Relaxed crystal structures

Ti24Mo8C24O (Pm), no spin, relaxed in r2SCAN:
{"group": "Pm", "cell": {"a": 8.609, "b": 8.656, "c": 8.504, "beta": 90.07}, "sites": [["Ti", "1a", -0.0007, 0, 0.1294], ["Ti", "1a", 0.5047, 0, 0.62], ["Ti", "1a", 0.2388, 0, 0.8818], ["Ti", "1a", 0.7565, 0, 0.8822], ["Ti", "1a", 0.7467, 0, 0.3749], ["Ti", "1a", 0.2539, 0, 0.3725], ["Mo", "1a", 0.9838, 0, 0.6293], ["Mo", "1a", 0.5007, 0, 0.1218], ["C", "1a", -0.0008, 0, 0.876], ["C", "1a", 0.4995, 0, 0.3742], ["O", "1a", 0.2589, 0, 0.6311], ["C", "1a", 0.7512, 0, 0.6298], ["C", "1a", 0.7466, 0, 0.1271], ["C", "1a", 0.2523, 0, 0.127], ["C", "1a", 0.0008, 0, 0.3821], ["Ti", "1b", 0, 0.5, 0.12], ["Ti", "1b", 0.4997, 0.5, 0.6244], ["Ti", "1b", 0.2404, 0.5, 0.8768], ["Ti", "1b", 0.7584, 0.5, 0.8767], ["Ti", "1b", 0.7394, 0.5, 0.376], ["Ti", "1b", 0.2602, 0.5, 0.3755], ["Mo", "1b", -0.0006, 0.5, 0.6276], ["Mo", "1b", 0.4992, 0.5, 0.1117], ["C", "1b", -0.0003, 0.5, 0.8738], ["C", "1b", 0.4995, 0.5, 0.3712], ["C", "1b", 0.2478, 0.5, 0.6267], ["C", "1b", 0.7523, 0.5, 0.6265], ["C", "1b", 0.7487, 0.5, 0.1282], ["C", "1b", 0.2499, 0.5, 0.1282], ["Ti", "2c", -0.0011, 0.2489, 0.8853], ["Ti", "2c", 0.5, 0.249, 0.3846], ["Ti", "2c", 0.7575, 0.2522, 0.1293], ["Ti", "2c", 0.2416, 0.252, 0.129], ["Ti", "2c", 0.2576, 0.2543, 0.6312], ["Ti", "2c", 0.7416, 0.2531, 0.6316], ["Mo", "2c", -0.0003, 0.2383, 0.3802], ["Mo", "2c", 0.4993, 0.2531, 0.8891], ["C", "2c", -0.0004, 0.2503, 0.1323], ["C", "2c", 0.4987, 0.2491, 0.634], ["C", "2c", 0.7504, 0.2524, 0.3784], ["C", "2c", 0.2493, 0.2507, 0.3802], ["C", "2c", 0.2513, 0.2476, 0.8778], ["C", "2c", 0.7468, 0.2497, 0.8798]]}

Ti24Mo8C24N (Pm), no spin, relaxed in r2SCAN:
{"group": "Pm", "cell": {"a": 8.597, "b": 8.652, "c": 8.509, "beta": 90.02}, "sites": [["Ti", "1a", 0.0001, 0, 0.1295], ["Ti", "1a", 0.5001, 0, 0.6198], ["Ti", "1a", 0.2397, 0, 0.8777], ["Ti", "1a", 0.7581, 0, 0.88], ["Ti", "1a", 0.7479, 0, 0.3767], ["Ti", "1a", 0.2522, 0, 0.3779], ["Mo", "1a", 0.9941, 0, 0.6279], ["Mo", "1a", 0.4996, 0, 0.1242], ["C", "1a", -0.0004, 0, 0.8759], ["C", "1a", 0.4994, 0, 0.3743], ["N", "1a", 0.2539, 0, 0.6306], ["C", "1a", 0.7514, 0, 0.6303], ["C", "1a", 0.7464, 0, 0.1268], ["C", "1a", 0.2533, 0, 0.1264], ["C", "1a", 0.0001, 0, 0.38], ["Ti", "1b", 0, 0.5, 0.12], ["Ti", "1b", 0.499, 0.5, 0.6235], ["Ti", "1b", 0.2409, 0.5, 0.8758], ["Ti", "1b", 0.7584, 0.5, 0.8762], ["Ti", "1b", 0.7395, 0.5, 0.3757], ["Ti", "1b", 0.2598, 0.5, 0.3758], ["Mo", "1b", 0, 0.5, 0.6276], ["Mo", "1b", 0.4995, 0.5, 0.1114], ["C", "1b", -0.0002, 0.5, 0.8736], ["C", "1b", 0.4995, 0.5, 0.3709], ["C", "1b", 0.2467, 0.5, 0.6263], ["C", "1b", 0.7526, 0.5, 0.6264], ["C", "1b", 0.749, 0.5, 0.1279], ["C", "1b", 0.2502, 0.5, 0.1278], ["Ti", "2c", -0.0006, 0.249, 0.8853], ["Ti", "2c", 0.4999, 0.2487, 0.3846], ["Ti", "2c", 0.7573, 0.2515, 0.1288], ["Ti", "2c", 0.2422, 0.2513, 0.1287], ["Ti", "2c", 0.257, 0.2495, 0.6311], ["Ti", "2c", 0.742, 0.2516, 0.6312], ["Mo", "2c", -0.0003, 0.2391, 0.3793], ["Mo", "2c", 0.4995, 0.2546, 0.8882], ["C", "2c", -0.0002, 0.2503, 0.1318], ["C", "2c", 0.4992, 0.2495, 0.634], ["C", "2c", 0.7505, 0.2523, 0.3782], ["C", "2c", 0.2493, 0.2514, 0.3789], ["C", "2c", 0.2517, 0.2483, 0.8783], ["C", "2c", 0.7474, 0.2493, 0.8793]]}

Ti24Mo8C24N (Pmm2), no spin, relaxed in r2SCAN:
{"group": "Pmm2", "cell": {"a": 8.607, "b": 8.652, "c": 8.49}, "sites": [["Ti", "1a", 0, 0, 0], ["Ti", "1b", 0, 0.5, 0.0093], ["Ti", "1c", 0.5, 0, 0.5118], ["Ti", "1d", 0.5, 0.5, 0.5082], ["Ti", "2e", 0.2395, 0, 0.2528], ["Ti", "2e", 0.25, 0, 0.7544], ["Ti", "2f", 0.2398, 0.5, 0.2557], ["Ti", "2f", 0.2606, 0.5, 0.7558], ["Ti", "2g", 0, 0.2488, 0.2457], ["Ti", "2h", 0.5, 0.248, 0.7468], ["Ti", "4i", 0.2416, 0.2514, 0.002], ["Ti", "4i", 0.2584, 0.251, 0.4998], ["Mo", "1a", 0, 0, 0.5075], ["Mo", "1b", 0, 0.5, 0.5117], ["Mo", "1c", 0.5, 0, 0.0098], ["Mo", "1d", 0.5, 0.5, 0.0213], ["Mo", "2g", 0, 0.2451, 0.7463], ["Mo", "2h", 0.5, 0.2532, 0.2401], ["C", "1a", 0, 0, 0.2551], ["C", "1b", 0, 0.5, 0.2592], ["C", "1c", 0.5, 0, 0.7586], ["C", "1d", 0.5, 0.5, 0.7607], ["C", "2e", 0.2493, 0, 0.5015], ["C", "2e", 0.2519, 0, 0.0034], ["C", "2f", 0.2484, 0.5, 0.5042], ["C", "2f", 0.2506, 0.5, 0.0037], ["C", "2g", 0, 0.2507, 0.9985], ["C", "2h", 0.5, 0.2498, 0.4968], ["C", "4i", 0.2497, 0.2519, 0.7529], ["C", "4i", 0.2516, 0.2493, 0.252], ["N", "1a", 0, 0, 0.7543]]}
